Relaxed point defects in YMoN3 (C2/c)

Each is one defect in a periodic cell, named by the atoms that it adds and removes. Nearby atoms may have rearranged, and its site needn't be the most stable one. Unless it was free, the lattice is the bulk crystal's, which may come from another functional.

Ni in place of one Y atom (Mo16N48NiY15, charge -1, atomic moments summing to 1.9 μB), loosely relaxed in r2SCAN:
80
Lattice="-10.9265 0 -0.0175 -2.2058 9.3969 5.7953 2.2058 9.3969 -5.7953" pbc="T T T"
N -4.97 9.391 -5.524
N -7.897 8.433 -4.859
Mo -1.447 8.561 -4.469
Ni -9.273 10.212 -4.358
Y -3.81 11.236 -4.36
Mo -6.172 8.561 -4.25
N 0.278 8.433 -3.857
N 0.204 11.628 -3.945
N -5.537 6.977 -3.814
N -2.651 9.39 -3.196
N -0.587 4.739 -2.615
N -5.964 9.433 -2.592
N -0.543 13.983 -2.591
N -8.907 10.392 -2.125
N -3.506 5.782 -2.021
N -8.763 7.053 -1.997
N -3.242 11.823 -2.011
N -3.463 15.111 -2.038
Mo -8.078 5.498 -1.551
Mo -8.043 15.007 -1.552
Y 0.572 8.636 -1.542
Mo -2.567 10.274 -1.541
Y -10.232 12.204 -1.528
Y -4.945 13.264 -1.477
Y 0.404 2.808 -1.397
Y -4.88 3.867 -1.447
Mo -1.782 5.61 -1.372
Y -4.95 7.528 -1.434
Mo -7.23 10.266 -1.405
Mo -1.748 14.897 -1.374
N -6.583 2.427 -0.914
N -6.363 5.713 -0.887
N -1.125 7.173 -0.915
N -0.843 10.497 -0.914
N -6.644 11.856 -0.893
N -6.319 15.179 -0.903
N -1.063 16.451 -0.926
N -9.282 4.584 -0.334
N -3.777 9.42 -0.281
N -9.238 14.134 -0.31
N -1.653 4.719 0.275
N -7.118 9.367 0.252
N -1.669 14.064 0.307
N -10.053 8.366 0.842
N -9.76 11.66 0.845
N -4.547 3.566 0.873
N -4.357 6.966 0.892
N -4.606 13.062 0.862
N -4.288 16.374 0.891
N -10.033 2.231 1.024
Mo -9.135 13.232 1.334
Mo -9.232 3.753 1.363
Y -6.016 5.459 1.435
Y -0.553 6.613 1.445
Mo -3.694 8.53 1.372
Y -0.553 10.241 1.444
Y -6.016 11.275 1.435
Y -6.016 14.954 1.435
Y -0.552 16.002 1.445
Mo -2.8 3.754 1.508
Mo -8.338 8.531 1.499
Mo -2.896 13.233 1.536
N -7.485 3.565 1.998
N -7.674 6.967 1.979
N -1.979 8.365 2.031
N -2.272 11.661 2.025
N -7.426 13.062 2.009
N -10.378 4.72 2.595
N -4.917 9.365 2.616
N -10.362 14.062 2.563
N -8.254 9.422 3.151
N -10.907 7.173 3.787
N -11.189 10.499 3.784
N -5.388 11.856 3.762
Y -7.082 7.528 4.304
Mo -4.803 10.266 4.273
Y -12.604 8.637 4.416
Mo -9.464 10.275 4.412
N -3.125 10.392 4.987
N -6.066 9.43 5.464

Ni in place of one Y atom (Mo16N48NiY15, charge +1), loosely relaxed in r2SCAN:
80
Lattice="-10.9265 0 -0.0175 -2.2058 9.3969 5.7953 2.2058 9.3969 -5.7953" pbc="T T T"
N -4.998 9.423 -5.502
N -7.977 8.577 -4.786
Mo -1.42 8.642 -4.482
Ni -9.272 10.195 -4.36
Y -3.803 11.243 -4.352
Mo -6.197 8.643 -4.216
N 0.293 11.571 -3.985
N -5.604 7.034 -3.853
N 0.361 8.576 -3.914
N -2.621 9.415 -3.194
N -0.597 4.759 -2.609
N -5.89 9.489 -2.559
N -0.533 13.928 -2.599
N -8.906 10.365 -2.283
N -3.519 5.814 -2.022
N -8.803 7.014 -1.993
N -3.237 11.833 -1.999
N -3.444 15.111 -2.029
Mo -8.089 5.471 -1.542
Y 0.572 8.633 -1.518
Mo -2.557 10.29 -1.525
Y -10.207 12.198 -1.537
Y -4.936 13.281 -1.466
Mo -8.024 15.024 -1.536
Y 0.377 2.802 -1.369
Y -4.882 3.885 -1.444
Mo -1.795 5.629 -1.374
Y -4.956 7.546 -1.391
Mo -7.22 10.278 -1.441
Mo -1.73 14.869 -1.369
N -6.581 2.437 -0.912
N -6.376 5.715 -0.881
N -1.13 7.188 -0.921
N -0.83 10.514 -0.909
N -6.666 11.864 -0.917
N -6.3 15.211 -0.888
N -1.02 16.413 -0.911
N -9.283 4.523 -0.314
N -9.219 14.147 -0.304
N -3.767 9.446 -0.249
N -7.138 9.389 0.21
N -1.676 4.737 0.288
N -1.673 14.046 0.319
N -10.054 8.379 0.842
N -9.712 11.646 0.817
N -4.506 3.554 0.882
N -4.371 6.996 0.911
N -4.615 13.087 0.873
N -4.216 16.431 0.943
N -10.12 2.176 1.082
Mo -9.116 13.227 1.332
Mo -9.261 3.711 1.388
Y -6.013 5.468 1.442
Y -11.478 6.623 1.436
Mo -3.689 8.549 1.398
Y -11.478 10.272 1.436
Y -6.007 11.288 1.443
Y -6.013 14.991 1.442
Y -11.478 15.997 1.436
Mo -2.763 3.713 1.498
Mo -8.339 8.551 1.495
Mo -2.906 13.23 1.553
N -7.518 3.55 2.003
N -7.654 6.997 1.976
N -1.974 8.379 2.05
N -7.407 13.083 2.013
N -2.318 11.648 2.074
N -10.344 4.742 2.594
N -10.348 14.048 2.564
N -4.888 9.382 2.688
N -8.266 9.441 3.145
N -10.898 7.187 3.812
N -11.201 10.517 3.801
N -5.354 11.864 3.804
Y -7.067 7.546 4.278
Mo -4.809 10.277 4.337
Y -12.599 8.632 4.41
Mo -9.473 10.292 4.418
N -3.123 10.362 5.18
N -6.143 9.495 5.455

Ni in place of one Y atom (Mo16N48NiY15, charge +3, atomic moments summing to 1.8 μB), loosely relaxed in r2SCAN:
80
Lattice="-10.9265 0 -0.0175 -2.2058 9.3969 5.7953 2.2058 9.3969 -5.7953" pbc="T T T"
N -4.985 9.465 -5.399
N -7.864 8.309 -4.88
Y -3.616 11.25 -4.378
Mo -1.556 8.497 -4.333
Y 1.574 10.16 -4.259
Mo -6.188 8.612 -4.166
N -5.431 7.092 -3.715
N 0.161 8.327 -3.693
N -0.118 11.621 -3.695
N -2.803 9.173 -3
N -0.516 4.888 -2.739
N -0.534 14.147 -2.692
N -6.217 9.53 -2.487
N -3.462 15.13 -2.063
N -3.41 5.746 -2
N -8.721 7.102 -1.962
N -3.118 11.788 -2.04
N -9.081 10.419 -1.936
Mo -7.955 5.57 -1.617
Y -4.847 3.884 -1.477
Y -4.731 13.254 -1.526
Mo -7.765 14.218 -1.451
Y 0.293 2.846 -1.384
Y -4.826 7.583 -1.433
Mo -2.665 10.199 -1.414
Mo -7.394 10.549 -1.395
N -6.967 12.425 -1.388
Mo -1.728 14.945 -1.436
Mo -1.699 5.535 -1.338
Y 0.486 8.495 -1.343
Y 0.161 12.214 -1.335
N -6.56 2.464 -0.893
N -6.259 5.786 -0.931
N -6.405 15.204 -0.917
N -0.967 10.315 -0.752
N -1.135 16.493 -0.841
N -1.146 7.074 -0.616
N -9.129 4.503 -0.497
N -9.28 14.109 -0.401
N -3.931 9.562 -0.095
N -1.576 4.252 0.011
N -1.586 13.899 0.144
N -7.235 9.839 0.32
N -4.506 3.678 0.824
N -4.566 13.097 0.797
N -4.297 16.357 0.805
N -4.231 6.979 0.874
N -9.856 11.708 0.898
N -9.866 2.273 0.996
N -10.054 8.422 0.996
Mo -9 3.78 1.173
Ni -0.606 7.131 1.255
Mo -9.106 13.24 1.316
Y -5.938 5.541 1.385
Mo -2.792 3.792 1.456
Mo -3.687 8.515 1.483
Y -5.776 11.275 1.541
Mo -2.848 13.255 1.475
Y -5.97 14.983 1.5
Y -0.646 15.94 1.476
Mo -8.319 8.684 1.552
Y -11.502 10.258 1.567
N -7.318 3.639 1.915
N -7.547 7.14 1.884
N -7.382 13.038 1.94
N -1.943 8.359 2.113
N -2.344 11.687 2.089
N -10.194 4.969 2.322
N -10.259 14.178 2.482
N -10.835 5.98 2.66
N -4.969 9.184 2.804
N -8.292 9.384 3.286
N -5.377 11.766 3.767
N -11.215 10.451 3.885
Y -6.994 7.597 4.28
Y -1.72 8.609 4.448
Mo -4.852 10.2 4.381
Mo -9.482 10.307 4.515
N -3.124 10.331 5.012
N -6.116 9.542 5.68

Ni in place of one Y atom (Mo16N48NiY15, charge -3), loosely relaxed in r2SCAN:
80
Lattice="-10.9265 0 -0.0175 -2.2058 9.3969 5.7953 2.2058 9.3969 -5.7953" pbc="T T T"
N -4.899 9.342 -5.563
N -7.726 8.132 -4.969
Mo -1.485 8.481 -4.45
Y -3.815 11.243 -4.369
Mo -6.104 8.478 -4.29
N 0.234 11.753 -3.81
N -5.416 6.944 -3.73
N 0.131 8.145 -3.746
Ni -8.874 11.271 -3.648
N -2.685 9.385 -3.202
N -0.563 4.722 -2.62
N -6.041 9.408 -2.65
N -0.576 14.138 -2.588
N -3.483 5.759 -1.993
N -8.693 7.133 -1.995
N -3.262 11.821 -2.016
N -3.51 15.135 -2.035
N -9.005 10.537 -1.912
Y 0.565 8.656 -1.567
Y 0.546 2.823 -1.463
Mo -8.081 5.559 -1.507
Y -4.962 7.518 -1.452
Mo -2.61 10.256 -1.545
Y -4.944 13.283 -1.472
Mo -8.079 15.005 -1.542
Y -4.881 3.861 -1.43
Mo -1.753 5.606 -1.361
Mo -7.243 10.305 -1.414
Y 0.491 12.296 -1.377
Mo -1.786 14.979 -1.374
N -6.587 2.425 -0.904
N -6.35 5.718 -0.869
N -1.101 7.17 -0.891
N -0.904 10.461 -0.886
N -6.585 11.852 -0.874
N -6.355 15.154 -0.897
N -1.156 16.546 -0.898
N -9.29 4.722 -0.269
N -3.815 9.388 -0.303
N -9.295 14.157 -0.26
N -7.124 9.353 0.235
N -1.642 4.73 0.288
N -1.656 14.073 0.279
N -9.871 2.203 0.798
N -10.039 8.367 0.831
N -4.402 16.344 0.823
N -4.558 3.567 0.883
N -4.346 6.932 0.899
N -9.849 11.699 0.903
N -4.591 13.029 0.865
Mo -9.215 3.763 1.37
Y -6.024 5.453 1.438
Y -11.45 6.597 1.432
Mo -3.707 8.506 1.361
Y -0.556 10.181 1.444
Y -6.047 11.256 1.428
Mo -9.172 13.253 1.38
Y -6.013 14.9 1.448
Y -11.468 15.965 1.439
Mo -2.814 3.83 1.539
Mo -8.322 8.526 1.486
Mo -2.876 13.238 1.52
N -7.471 3.591 1.999
N -7.687 6.957 1.973
N -1.992 8.342 2.027
N -2.195 11.684 1.972
N -7.454 13.042 2.019
N -10.379 4.708 2.631
N -4.966 9.343 2.552
N -10.397 14.063 2.627
N -8.21 9.435 3.139
N -11.139 10.45 3.744
N -5.46 11.832 3.722
N -10.921 7.173 3.75
Mo -4.787 10.262 4.205
Y -7.123 7.535 4.327
Y -12.602 8.642 4.444
Mo -9.429 10.258 4.394
N -3.082 10.464 4.678
N -5.956 9.384 5.49

Ni in place of one Y atom (Mo16N48NiY15, charge -2, atomic moments summing to 1 μB), loosely relaxed in r2SCAN:
80
Lattice="-10.9265 0 -0.0175 -2.2058 9.3969 5.7953 2.2058 9.3969 -5.7953" pbc="T T T"
N -4.906 9.343 -5.556
N -7.727 8.134 -4.965
Mo -1.487 8.48 -4.448
Y -3.818 11.235 -4.361
Mo -6.112 8.485 -4.282
N 0.204 11.757 -3.784
N -5.418 6.956 -3.726
N 0.13 8.141 -3.746
Ni -8.897 11.273 -3.745
N -2.686 9.382 -3.194
N -0.562 4.722 -2.621
N -6.052 9.422 -2.634
N -0.575 14.147 -2.597
N -3.48 5.753 -1.995
N -8.683 7.138 -1.988
N -8.992 10.534 -1.966
N -3.266 11.82 -2.022
N -3.512 15.142 -2.032
Y 0.556 8.656 -1.575
Y 0.549 2.815 -1.471
Mo -8.069 5.566 -1.512
Mo -2.61 10.259 -1.543
Y -4.936 13.284 -1.459
Mo -8.078 14.994 -1.541
Y -4.881 3.856 -1.434
Mo -1.755 5.596 -1.363
Y -4.942 7.524 -1.449
Mo -7.253 10.282 -1.396
Y 0.489 12.293 -1.375
Mo -1.791 14.984 -1.371
N -6.589 2.426 -0.895
N -6.345 5.724 -0.871
N -1.108 7.16 -0.896
N -0.902 10.463 -0.887
N -6.582 11.831 -0.887
N -6.358 15.149 -0.897
N -1.158 16.547 -0.896
N -9.297 4.731 -0.265
N -3.811 9.394 -0.293
N -9.293 14.152 -0.259
N -7.126 9.361 0.244
N -1.647 4.719 0.295
N -1.652 14.069 0.273
N -9.82 2.198 0.779
N -10.044 8.363 0.83
N -4.407 16.346 0.823
N -4.561 3.572 0.891
N -4.335 6.932 0.896
N -9.838 11.689 0.895
N -4.59 13.033 0.862
Mo -9.199 3.786 1.359
Y -6.016 5.476 1.442
Y -11.455 6.596 1.43
Mo -3.701 8.508 1.368
Y -0.558 10.179 1.443
Y -6.033 11.253 1.432
Mo -9.17 13.243 1.38
Y -6.017 14.905 1.45
Y -11.47 15.965 1.439
Mo -2.825 3.839 1.542
Mo -8.334 8.524 1.492
Mo -2.876 13.236 1.518
N -7.479 3.61 2
N -7.698 6.955 1.972
N -1.987 8.342 2.033
N -2.203 11.682 1.969
N -7.454 13.038 2.015
N -10.375 4.69 2.621
N -4.962 9.342 2.559
N -10.394 14.062 2.636
N -8.22 9.432 3.141
N -11.139 10.448 3.741
N -5.457 11.83 3.726
N -10.918 7.159 3.755
Mo -4.784 10.262 4.213
Y -7.128 7.542 4.337
Y -12.601 8.646 4.444
Mo -9.433 10.26 4.402
N -3.078 10.468 4.693
N -5.957 9.389 5.495

Ni in place of one Y atom (Mo16N48NiY15, atomic moments summing to 1 μB), loosely relaxed in r2SCAN:
80
Lattice="-10.9265 0 -0.0175 -2.2058 9.3969 5.7953 2.2058 9.3969 -5.7953" pbc="T T T"
N -5.001 9.416 -5.504
N -7.984 8.56 -4.814
Mo -1.41 8.622 -4.492
Y -3.809 11.228 -4.36
Ni 1.654 10.143 -4.344
Mo -6.209 8.621 -4.227
N 0.305 11.556 -3.986
N -5.609 7.009 -3.859
N 0.364 8.56 -3.902
N -2.62 9.415 -3.216
N -0.596 4.752 -2.622
N -5.944 9.447 -2.572
N -0.53 13.916 -2.604
N -8.9 10.375 -2.085
N -3.519 5.809 -2.028
N -8.798 7.018 -1.987
N -3.25 11.819 -2.004
N -3.443 15.093 -2.041
Mo -8.1 5.468 -1.539
Y -10.343 8.636 -1.524
Mo -2.56 10.276 -1.543
Y -10.204 12.19 -1.508
Y -4.95 13.268 -1.477
Mo -8.032 15.01 -1.545
Y 0.375 2.794 -1.418
Y -4.874 3.871 -1.447
Mo -1.794 5.615 -1.38
Y -4.98 7.525 -1.413
Mo -7.221 10.278 -1.379
Mo -1.726 14.867 -1.386
N -6.575 2.424 -0.921
N -6.384 5.695 -0.883
N -1.123 7.17 -0.921
N -0.84 10.504 -0.907
N -6.658 11.877 -0.878
N -6.307 15.206 -0.897
N -1.027 16.417 -0.936
N -9.295 4.516 -0.321
N -3.77 9.405 -0.292
N -9.229 14.145 -0.303
N -1.672 4.714 0.273
N -7.104 9.375 0.267
N -1.658 14.058 0.304
N -10.049 8.36 0.849
N -4.505 3.528 0.879
N -4.379 6.969 0.892
N -9.742 11.665 0.854
N -4.612 13.096 0.854
N -4.217 16.407 0.934
N -10.132 2.159 1.065
Mo -9.13 13.243 1.344
Mo -9.274 3.686 1.374
Y -6.015 5.444 1.436
Y -0.554 6.608 1.444
Mo -3.7 8.528 1.364
Y -0.554 10.249 1.444
Y -6.015 11.304 1.434
Y -6.015 14.988 1.436
Y -0.553 16.011 1.445
Mo -2.757 3.687 1.497
Mo -8.331 8.529 1.507
Mo -2.901 13.245 1.527
N -7.526 3.528 1.992
N -7.652 6.969 1.979
N -1.983 8.36 2.025
N -2.289 11.667 2.016
N -7.419 13.095 2.016
N -10.359 4.714 2.598
N -4.931 9.373 2.601
N -10.373 14.056 2.567
N -8.261 9.407 3.164
N -5.374 11.876 3.746
N -10.91 7.168 3.794
N -11.192 10.505 3.778
Mo -4.812 10.277 4.247
Y -7.051 7.527 4.284
Y -1.689 8.638 4.398
Mo -9.472 10.278 4.414
N -3.133 10.375 4.948
N -6.086 9.447 5.444

Ni in place of one Y atom (Mo16N48NiY15, charge +2, atomic moments summing to 1.1 μB), loosely relaxed in r2SCAN:
80
Lattice="-10.9265 0 -0.0175 -2.2058 9.3969 5.7953 2.2058 9.3969 -5.7953" pbc="T T T"
N -4.975 9.459 -5.417
N -7.858 8.304 -4.883
Y -3.652 11.263 -4.374
Mo -1.549 8.502 -4.342
Y 1.594 10.169 -4.269
Mo -6.18 8.619 -4.172
N -5.427 7.099 -3.715
N 0.165 8.326 -3.698
N -0.127 11.598 -3.704
N -2.796 9.18 -3.008
N -0.504 4.895 -2.735
N -0.564 14.11 -2.682
N -6.202 9.552 -2.509
N -3.465 15.134 -2.059
N -3.407 5.764 -1.999
N -8.732 7.097 -1.955
N -3.151 11.793 -2.035
N -9.082 10.425 -1.943
Mo -7.972 5.566 -1.594
Y -4.838 3.894 -1.472
Y -4.766 13.273 -1.531
Mo -7.802 14.279 -1.47
Y 0.324 2.842 -1.371
Y -4.829 7.582 -1.436
Mo -2.67 10.208 -1.424
Mo -7.39 10.578 -1.413
N -6.986 12.43 -1.411
Mo -1.733 14.932 -1.429
Mo -1.692 5.53 -1.325
Y 0.472 8.492 -1.338
Y 0.201 12.214 -1.341
N -6.56 2.471 -0.907
N -6.267 5.787 -0.927
N -6.402 15.221 -0.926
N -0.97 10.331 -0.763
N -1.116 16.481 -0.849
N -1.111 7.033 -0.574
N -9.142 4.523 -0.452
N -9.298 14.11 -0.384
N -3.921 9.545 -0.106
N -1.596 4.216 -0.003
N -1.59 13.907 0.163
N -7.215 9.864 0.311
N -4.517 3.668 0.824
N -4.57 13.105 0.802
N -4.297 16.359 0.807
N -4.229 6.967 0.879
N -9.857 11.715 0.906
N -9.836 2.232 0.961
N -10.024 8.469 0.97
Mo -9.033 3.774 1.216
Ni -0.508 7.153 1.331
Mo -9.114 13.248 1.327
Y -5.951 5.534 1.391
Mo -2.799 3.772 1.455
Mo -3.678 8.507 1.479
Mo -8.295 8.712 1.537
Y -5.785 11.287 1.539
Mo -2.852 13.256 1.487
Y -5.973 14.987 1.495
Y -0.644 15.936 1.478
Y -11.505 10.257 1.552
N -7.323 3.636 1.923
N -7.527 7.164 1.869
N -7.382 13.049 1.945
N -1.936 8.363 2.104
N -2.344 11.686 2.097
N -10.255 4.856 2.341
N -10.27 14.171 2.502
N -10.894 5.922 2.7
N -4.963 9.189 2.791
N -8.271 9.402 3.279
N -5.382 11.762 3.765
N -11.206 10.444 3.867
Y -7.007 7.595 4.274
Y -1.708 8.597 4.436
Mo -4.843 10.196 4.371
Mo -9.473 10.31 4.5
N -3.114 10.323 5
N -6.107 9.533 5.664

Mg in place of one Y atom (MgMo16N48Y15, charge +1), loosely relaxed in r2SCAN:
80
Lattice="-10.9265 0 -0.0175 -2.2058 9.3969 5.7953 2.2058 9.3969 -5.7953" pbc="T T T"
N -4.963 9.377 -5.528
N -7.876 8.365 -4.89
Mo -1.462 8.515 -4.446
Mg -9.268 9.892 -4.357
Y -3.809 11.185 -4.357
Mo -6.155 8.516 -4.266
N 0.972 11.947 -4.176
N -5.536 6.941 -3.791
N 0.259 8.366 -3.822
N -2.656 9.376 -3.186
N -0.629 4.78 -2.633
N -5.996 9.431 -2.632
N -0.508 13.915 -2.578
N -8.932 10.346 -2.082
N -3.467 15.049 -2.052
N -3.522 5.813 -2.021
N -8.747 7.014 -1.963
N -3.274 11.801 -2.039
Y 0.35 2.79 -1.479
Mo -8.073 5.454 -1.535
Y -10.346 8.607 -1.511
Mo -2.58 10.27 -1.533
Y -4.986 13.231 -1.498
Mo -8.019 15.093 -1.506
Y -4.837 3.835 -1.418
Mo -1.806 5.699 -1.412
Y -5.005 7.529 -1.41
Mo -7.242 10.25 -1.401
Y -10.179 12.186 -1.439
Mo -1.751 14.851 -1.384
N -1.193 7.273 -0.959
N -1.075 16.41 -0.954
N -6.55 2.405 -0.88
N -6.357 5.652 -0.866
N -0.847 10.53 -0.923
N -6.701 11.853 -0.891
N -6.303 15.209 -0.899
N -9.314 4.518 -0.337
N -3.805 9.431 -0.268
N -9.195 14.173 -0.285
N -7.087 9.335 0.246
N -1.721 4.935 0.338
N -1.663 14.035 0.302
N -10.039 8.403 0.845
N -9.735 11.686 0.848
N -4.622 13.051 0.827
N -4.362 3.439 0.908
N -4.382 6.957 0.908
N -4.287 16.337 0.872
N -10.798 2.546 1.248
Mo -9.39 3.819 1.395
Y -6.012 5.448 1.438
Y -0.554 6.733 1.448
Mo -3.719 8.529 1.375
Y -0.553 10.286 1.447
Y -6.014 11.255 1.438
Mo -9.102 13.247 1.364
Y -6.015 14.94 1.438
Y -0.552 15.932 1.448
Mo -2.641 3.825 1.482
Mo -8.311 8.528 1.503
Mo -2.927 13.248 1.515
N -7.669 3.442 1.97
N -7.648 6.956 1.968
N -1.993 8.404 2.035
N -2.297 11.686 2.029
N -7.407 13.05 2.05
N -10.309 4.933 2.538
N -4.947 9.333 2.631
N -10.367 14.035 2.575
N -8.227 9.431 3.145
N -10.838 7.269 3.835
N -11.185 10.532 3.8
N -5.33 11.852 3.766
Y -7.024 7.529 4.286
Mo -4.789 10.249 4.277
Y -1.684 8.607 4.391
Mo -9.451 10.272 4.411
N -3.099 10.344 4.953
N -6.034 9.43 5.51

Mg in place of one Y atom (MgMo16N48Y15, charge +3), loosely relaxed in r2SCAN:
80
Lattice="-10.9265 0 -0.0175 -2.2058 9.3969 5.7953 2.2058 9.3969 -5.7953" pbc="T T T"
N -4.956 9.446 -5.409
N -7.867 8.318 -4.897
Y -3.514 11.234 -4.409
Mo -1.546 8.514 -4.336
Y 1.583 10.211 -4.252
Mo -6.184 8.607 -4.185
N -5.442 7.08 -3.745
N 0.175 8.387 -3.707
N -0.012 11.76 -3.696
N -2.795 9.194 -3.025
N -0.531 4.852 -2.726
N -0.571 14.259 -2.67
N -6.208 9.491 -2.488
N -3.461 5.73 -2.028
N -8.714 7.127 -1.99
N -2.999 11.802 -2.045
N -3.492 15.14 -2.041
N -9.066 10.474 -1.939
Mo -7.964 5.591 -1.622
Y -4.894 3.905 -1.488
Y -4.665 13.208 -1.519
Y 0.338 2.846 -1.432
Mo -1.738 5.612 -1.394
Y -4.838 7.598 -1.444
Y -10.392 8.544 -1.365
Mo -2.626 10.192 -1.421
Mo -7.377 10.494 -1.372
Mo -7.725 14.096 -1.374
Mo -1.767 15.003 -1.398
Y 0.099 12.258 -1.325
N -6.85 12.321 -1.244
N -6.59 2.471 -0.877
N -6.272 5.802 -0.925
N -1.254 7.223 -0.906
N -6.421 15.17 -0.908
N -1.212 16.561 -0.796
N -0.943 10.309 -0.737
N -9.139 4.528 -0.499
N -9.311 14.034 -0.414
N -3.932 0.199 -0.095
N -3.922 9.603 -0.107
N -1.591 13.917 0.146
N -1.508 4.645 0.212
N -7.258 9.738 0.329
N -4.455 3.722 0.795
N -4.555 13.078 0.812
N -4.29 16.368 0.805
N -9.768 2.193 0.929
N -4.267 7.021 0.861
N -10.085 8.314 0.966
N -9.881 11.677 0.952
Mo -8.863 3.68 1.098
Mg -0.816 6.879 1.162
Mo -9.143 13.218 1.323
Y -5.932 5.565 1.402
Mo -2.768 3.924 1.484
Mo -3.722 8.557 1.479
Y -5.847 11.289 1.518
Mo -2.839 13.245 1.482
Y -5.958 14.983 1.492
Y -0.655 15.977 1.482
Mo -8.374 8.618 1.558
Y -11.499 10.185 1.574
N -7.222 3.587 1.929
N -7.589 7.085 1.937
N -7.399 13.05 1.919
N -2.007 8.338 2.134
N -2.296 11.681 2.073
N -10.027 4.698 2.398
N -10.285 14.186 2.487
N -10.76 5.656 2.695
N -4.995 9.237 2.802
N -8.338 9.376 3.276
N -5.398 11.82 3.766
N -11.236 10.439 3.894
Y -7.027 7.6 4.296
Mo -4.881 10.256 4.38
Y -1.791 8.645 4.455
Mo -9.499 10.303 4.519
N -3.156 10.396 5.015

Mg in place of one Y atom (MgMo16N48Y15, atomic moments summing to 0.7 μB), loosely relaxed in r2SCAN:
80
Lattice="-10.9265 0 -0.0175 -2.2058 9.3969 5.7953 2.2058 9.3969 -5.7953" pbc="T T T"
N -4.929 9.362 -5.548
N -7.86 8.393 -4.902
Mo -1.468 8.549 -4.457
Mg -9.252 10.197 -4.373
Y -3.834 11.234 -4.352
Mo -6.148 8.547 -4.278
N 0.113 11.628 -3.888
N -5.517 6.969 -3.801
N 0.248 8.396 -3.834
N -2.682 9.38 -3.195
N -0.567 4.742 -2.622
N -5.98 9.447 -2.634
N -0.539 14.04 -2.617
N -8.917 10.41 -2.1
N -3.495 5.774 -2.025
N -8.728 7.087 -2.03
N -3.246 11.825 -2.028
N -3.468 15.123 -2.036
Y -4.892 3.878 -1.47
Mo -8.076 5.527 -1.547
Y 0.575 8.62 -1.509
Mo -2.579 10.27 -1.543
Y -10.264 12.214 -1.509
Y -4.932 13.274 -1.464
Mo -8.052 14.993 -1.548
Y 0.467 2.817 -1.417
Mo -1.775 5.595 -1.376
Y -4.942 7.538 -1.45
Mo -7.231 10.272 -1.41
Mo -1.752 14.921 -1.381
N -6.577 2.432 -0.892
N -6.359 5.722 -0.894
N -1.121 7.157 -0.907
N -0.858 10.48 -0.915
N -6.626 11.85 -0.896
N -6.331 15.17 -0.904
N -1.088 16.479 -0.913
N -9.29 4.667 -0.302
N -3.791 9.427 -0.285
N -9.263 14.156 -0.292
N -7.109 9.355 0.237
N -1.647 4.692 0.268
N -1.66 14.064 0.287
N -10.044 8.365 0.842
N -9.776 11.666 0.838
N -9.917 2.239 0.946
N -4.555 3.598 0.873
N -4.349 6.963 0.877
N -4.595 13.057 0.867
N -4.306 16.363 0.875
Mo -9.15 13.234 1.341
Mo -9.207 3.786 1.365
Y -6.023 5.492 1.434
Y -11.468 6.59 1.421
Mo -3.692 8.527 1.363
Y -0.551 10.231 1.434
Y -6.019 11.262 1.434
Y -6.019 14.935 1.435
Y -11.464 15.979 1.418
Mo -2.824 3.782 1.505
Mo -8.329 8.535 1.493
Mo -2.883 13.235 1.53
N -7.473 3.613 1.999
N -7.683 6.969 1.988
N -1.976 8.357 2.014
N -2.245 11.669 2.021
N -7.439 13.056 2.002
N -10.394 4.676 2.614
N -4.911 9.361 2.611
N -10.378 14.045 2.59
N -8.226 9.445 3.137
N -10.902 7.158 3.762
N -11.157 10.477 3.767
N -5.409 11.845 3.761
Y -7.091 7.538 4.307
Mo -4.789 10.268 4.263
Y -1.671 8.621 4.387
Mo -9.439 10.272 4.403
N -3.102 10.415 4.944
N -6.036 9.428 5.482

Mg in place of one Y atom (MgMo16N48Y15, charge +2, atomic moments summing to 0.7 μB), loosely relaxed in r2SCAN:
80
Lattice="-10.9265 0 -0.0175 -2.2058 9.3969 5.7953 2.2058 9.3969 -5.7953" pbc="T T T"
N -4.93 9.398 -5.472
N -7.841 8.319 -4.926
Mo -1.513 8.525 -4.38
Y -3.64 11.259 -4.384
Y 1.631 10.225 -4.308
Mo -6.163 8.616 -4.213
N 0.211 8.38 -3.752
N -5.452 7.086 -3.727
N -0.016 11.716 -3.745
N -2.761 9.258 -3.091
N -0.546 4.797 -2.66
N -0.607 14.15 -2.609
N -6.168 9.559 -2.549
N -3.474 5.755 -2.008
N -8.705 7.115 -2.006
N -9.045 10.467 -1.984
N -3.12 11.805 -2.033
N -3.497 15.151 -2.028
Mo -8.006 5.573 -1.562
Y 0.481 2.828 -1.455
Y -4.891 3.911 -1.456
Mo -2.62 10.213 -1.469
Y -4.747 13.259 -1.492
Mo -1.752 5.612 -1.356
Y -4.882 7.592 -1.433
Y -10.385 8.55 -1.415
Mo -7.359 10.534 -1.409
Y 0.248 12.235 -1.371
Mo -7.797 14.213 -1.376
Mo -1.778 14.982 -1.37
N -6.923 12.355 -1.245
N -6.589 2.464 -0.895
N -6.301 5.789 -0.908
N -1.213 7.217 -0.901
N -6.387 15.182 -0.899
N -0.923 10.362 -0.804
N -1.163 16.546 -0.836
N -9.19 4.605 -0.373
N -9.313 14.126 -0.316
N -3.876 9.521 -0.17
N -1.626 13.987 0.226
N -1.586 4.691 0.267
N -7.21 9.74 0.286
N -4.515 3.694 0.832
N -4.583 13.071 0.839
N -4.294 16.367 0.83
N -9.702 2.156 0.856
N -4.293 6.995 0.881
N -10.047 8.361 0.907
N -9.848 11.68 0.914
Mo -9.015 3.722 1.235
Mg -0.709 6.866 1.19
Y -5.977 5.543 1.421
Mo -3.694 8.535 1.442
Mo -9.158 13.222 1.373
Mo -2.814 3.891 1.51
Mo -8.34 8.643 1.513
Y -11.49 10.187 1.505
Y -5.897 11.304 1.537
Mo -2.864 13.243 1.522
Y -5.974 14.988 1.501
Y -0.604 15.97 1.466
N -7.58 7.108 1.918
N -7.321 3.624 1.958
N -2.269 11.675 2.048
N -7.419 13.061 1.97
N -1.973 8.323 2.091
N -10.345 4.523 2.486
N -10.341 14.097 2.572
N -4.952 9.285 2.737
N -10.752 5.76 2.781
N -8.278 9.42 3.227
N -11.19 10.408 3.818
N -5.407 11.823 3.781
Y -7.053 7.595 4.292
Mo -4.834 10.257 4.336
Y -1.748 8.626 4.406
Mo -9.464 10.294 4.472
N -3.099 10.405 4.96
N -6.086 9.531 5.616
